Relaxed surfaces of Ti2Co3Ni3 (Pmmm)

Miller indices refer to the conventional cell with roughly a = 3.5 Å, b = 3.6 Å, c = 7.2 Å. A slab's termination, or an adsorbate's site, needn't be the most stable one. Unless it was free, the lattice is the bulk crystal's, which may come from another functional.

A (112) slab (15 Co, 15 Ni and 10 Ti atoms, net moment 15.9 μB), relaxed in r2SCAN:
40
Lattice="5.0386 0 0 -0.0782 8.8015 0 0 0 22.9896" pbc="T T F"
Ni 3.672 8.129 7.349
Co 2.478 1.533 7.409
Ti 4.992 1.515 7.401
Ni 1.22 3.724 7.427
Ni 3.751 3.738 7.432
Ti 2.443 5.921 7.372
Co 4.977 5.944 7.411
Co 1.131 8.102 7.402
Co 0.035 0.046 9.394
Ti 2.548 0.028 9.357
Ti -0.002 4.448 9.422
Co 2.508 4.474 9.423
Ni 1.253 6.637 9.434
Co 3.751 6.637 9.396
Ni 1.25 2.235 9.457
Ni 3.79 2.231 9.45
Ni 1.318 0.796 11.495
Ni 3.838 0.796 11.495
Co 0.027 3.007 11.523
Ti 2.548 3.021 11.513
Co 1.279 5.197 11.495
Ni 3.798 5.197 11.495
Ti 0.01 7.372 11.477
Co 2.531 7.387 11.467
Ni 1.309 8.159 13.533
Ni 3.807 8.162 13.539
Co 2.602 1.546 13.596
Ti 0.089 1.564 13.633
Ni 1.305 3.757 13.555
Co 3.846 3.757 13.594
Co 0.05 5.92 13.567
Ti 2.561 5.945 13.567
Co 0.159 0.059 15.581
Ti 2.683 0.077 15.589
Co 1.427 2.292 15.587
Ni 3.925 2.265 15.641
Co 2.62 4.449 15.579
Ti 0.115 4.473 15.618
Ni 1.339 6.669 15.563
Ni 3.846 6.655 15.558

A (001) slab (6 Co, 6 Ni and 4 Ti atoms, net moment 5.7 μB), relaxed in r2SCAN with the first 8 atoms held:
16
Lattice="3.5904 0 0 0 3.5351 0 0 0 27.3145" pbc="T T F"
Ti 0 0 10.919
Co 1.795 1.768 10.928
Ni 1.795 0 12.748
Ni 0 1.768 12.748
Ti 0 0 14.576
Co 1.795 1.768 14.567
Co 1.795 0 16.356
Ni 0 1.768 16.356
Ti 0 0 7.25
Co 1.795 1.768 7.515
Co 1.795 0 9.124
Ni 0 1.768 9.12
Ti 0 0 18.16
Co 1.795 1.768 18.166
Ni 1.795 0 19.867
Ni 0 1.768 19.878

A (010) slab (9 Co, 9 Ni and 6 Ti atoms, net moment 8.8 μB), relaxed in r2SCAN with the first 8 atoms held:
24
Lattice="3.5351 0 0 0 7.217 0 0 0 23.6759" pbc="T T F"
Ni 1.768 0 10.94
Ti 0 1.78 10.94
Ni 1.768 3.608 10.94
Ti 0 5.437 10.94
Co 0 0 12.736
Co 1.768 1.789 12.736
Ni 0 3.608 12.736
Co 1.768 5.428 12.736
Ti 0 1.783 7.384
Ti 0 5.434 7.384
Ni 1.768 0 7.48
Ni 1.768 3.608 7.534
Co 0 0 9.136
Co 1.768 1.795 9.132
Co 1.768 5.422 9.132
Ni 0 3.608 9.176
Ti 0 1.808 14.535
Ni 1.768 3.608 14.538
Ti 0 5.409 14.535
Ni 1.768 0 14.559
Co 0 0 16.342
Ni 0 3.608 16.259
Co 1.768 1.771 16.375
Co 1.768 5.446 16.375

A (100) slab (9 Co, 9 Ni and 6 Ti atoms, net moment 8.7 μB), relaxed in r2SCAN with the first 8 atoms held:
24
Lattice="3.5904 0 0 0 7.217 0 0 0 23.5377" pbc="T T F"
Co 1.795 0 10.885
Ti 0 1.78 10.885
Ni 1.795 3.608 10.885
Ti 0 5.437 10.885
Ni 0 0 12.653
Co 1.795 1.789 12.653
Ni 0 3.608 12.653
Co 1.795 5.428 12.653
Ti 0 1.831 7.315
Ti 0 5.386 7.315
Co 1.795 0 7.496
Ni 1.795 3.608 7.523
Ni 0 0 9.093
Co 1.795 1.79 9.091
Ni 0 3.608 9.138
Co 1.795 5.426 9.091
Ti 0 1.785 14.406
Ni 1.795 3.608 14.439
Ti 0 5.432 14.406
Co 1.795 0 14.47
Ni 0 3.608 16.132
Ni 0 0 16.176
Co 1.795 1.811 16.218
Co 1.795 5.406 16.218

A (111) slab (15 Co, 15 Ni and 10 Ti atoms, net moment 15.2 μB), relaxed in r2SCAN with the first 16 atoms held:
40
Lattice="5.0386 0 0 -2.5584 7.6439 0 0 0 25.9919" pbc="T T F"
Ni 1.318 2.162 10.917
Ni 3.838 2.162 10.917
Ti 0.078 0.02 11.504
Co 2.597 0.029 11.507
Co -1.201 5.569 12.107
Ni 1.318 5.569 12.107
Ti 0.078 3.473 12.709
Co 2.597 3.464 12.706
Ni 1.357 1.332 13.296
Ni 3.877 1.332 13.296
Ti 0.078 6.834 13.882
Co 2.597 6.843 13.885
Ni -1.162 4.739 14.485
Co 1.357 4.739 14.485
Co 0.117 2.634 15.084
Ti 2.637 2.643 15.087
Ni 1.167 7.243 7.398
Co -1.432 7.24 7.452
Ti -0.044 5.164 7.972
Co 2.489 5.166 8.001
Ni 1.255 3.036 8.559
Ni 3.784 3.028 8.556
Co 0.027 0.903 9.076
Ti 2.531 0.888 9.095
Co 1.264 6.42 9.709
Ni -1.23 6.418 9.753
Co 0.028 4.311 10.296
Ti 2.553 4.283 10.3
Ni 1.389 0.519 15.648
Ni 3.925 0.522 15.655
Co 0.121 5.997 16.292
Ti 2.641 6.028 16.278
Co -1.116 3.884 16.901
Ni 1.386 3.879 16.912
Ti 0.153 1.808 17.441
Co 2.683 1.789 17.404
Ni -1.126 7.313 17.988
Ni 1.387 7.309 17.994
Ti 0.118 5.218 18.538
Co 2.662 5.258 18.506
